Relaxed structures: P-3m1 CaO2H2(0001) on F-43m BN(110)

4 cells of CaO2H2(0001) on 5 of BN(110), with [11-20] along [001]; the film is strained by +3.1% and +1.1% in the plane and −1.7% along its normal. The learned potential PET-MAD placed the film on the substrate, for up to three pairs of terminations. DFT then relaxed up to 6 Å on each side of the interface, with the rest of the substrate held and the rest of the film rigid, and the same atoms of each slab alone.

The strained slab of P-3m1 CaO2H2(0001) alone (16 Ca, 32 H and 32 O atoms), relaxed in r2SCAN+rVV10:
80
Lattice="0 3.6106 0 -12.7653 0 0 0 0 32" pbc="T T F"
H -10.579 1.258 6.906
H -4.196 1.258 6.906
H -7.388 3.063 6.906
H -1.005 3.063 6.906
O -10.585 1.259 7.865
O -4.202 1.259 7.865
O -7.394 3.064 7.865
O -1.011 3.064 7.865
Ca -12.7 1.259 8.97
Ca -6.318 1.259 8.97
Ca -9.509 3.064 8.97
Ca -3.126 3.064 8.97
O -8.435 1.259 10.086
O -2.052 1.259 10.086
O -11.626 3.064 10.086
O -5.243 3.064 10.086
H -8.439 1.256 11.05
H -2.057 1.256 11.05
H -11.631 3.061 11.05
H -5.248 3.061 11.05
H -10.579 1.254 11.594
H -4.197 1.254 11.594
H -7.388 3.059 11.594
H -1.005 3.059 11.594
O -10.579 1.255 12.557
O -4.197 1.255 12.557
O -7.388 3.06 12.557
O -1.005 3.06 12.557
Ca -12.698 1.255 13.675
Ca -6.315 1.255 13.675
Ca -9.506 3.061 13.675
Ca -3.124 3.061 13.675
O -8.435 1.255 14.792
O -2.053 1.255 14.792
O -11.627 3.06 14.792
O -5.244 3.06 14.792
H -8.437 1.252 15.759
H -2.054 1.252 15.759
H -11.628 3.057 15.759
H -5.245 3.057 15.759
H -10.575 1.254 16.237
H -4.192 1.254 16.237
H -7.383 3.06 16.237
H -1.001 3.06 16.237
O -10.579 1.255 17.204
O -4.197 1.255 17.204
O -7.388 3.06 17.204
O -1.005 3.06 17.204
Ca -12.698 1.255 18.322
Ca -6.315 1.255 18.322
Ca -9.506 3.061 18.322
Ca -3.124 3.061 18.322
O -8.435 1.255 19.439
O -2.053 1.255 19.439
O -11.627 3.06 19.439
O -5.244 3.06 19.439
H -8.432 1.252 20.401
H -2.05 1.252 20.401
H -11.624 3.057 20.401
H -5.241 3.057 20.401
H -10.558 1.255 20.947
H -4.175 1.255 20.947
H -7.366 3.061 20.947
H -0.984 3.061 20.947
O -10.559 1.263 21.908
O -4.177 1.263 21.908
O -7.368 3.068 21.908
O -0.985 3.068 21.908
Ca -12.675 1.263 23.023
Ca -6.292 1.263 23.023
Ca -9.483 3.068 23.023
Ca -3.101 3.068 23.023
O -8.41 1.263 24.13
O -2.028 1.263 24.13
O -11.602 3.068 24.13
O -5.219 3.068 24.13
H -8.409 1.255 25.088
H -2.026 1.255 25.088
H -11.601 3.06 25.088
H -5.218 3.06 25.088
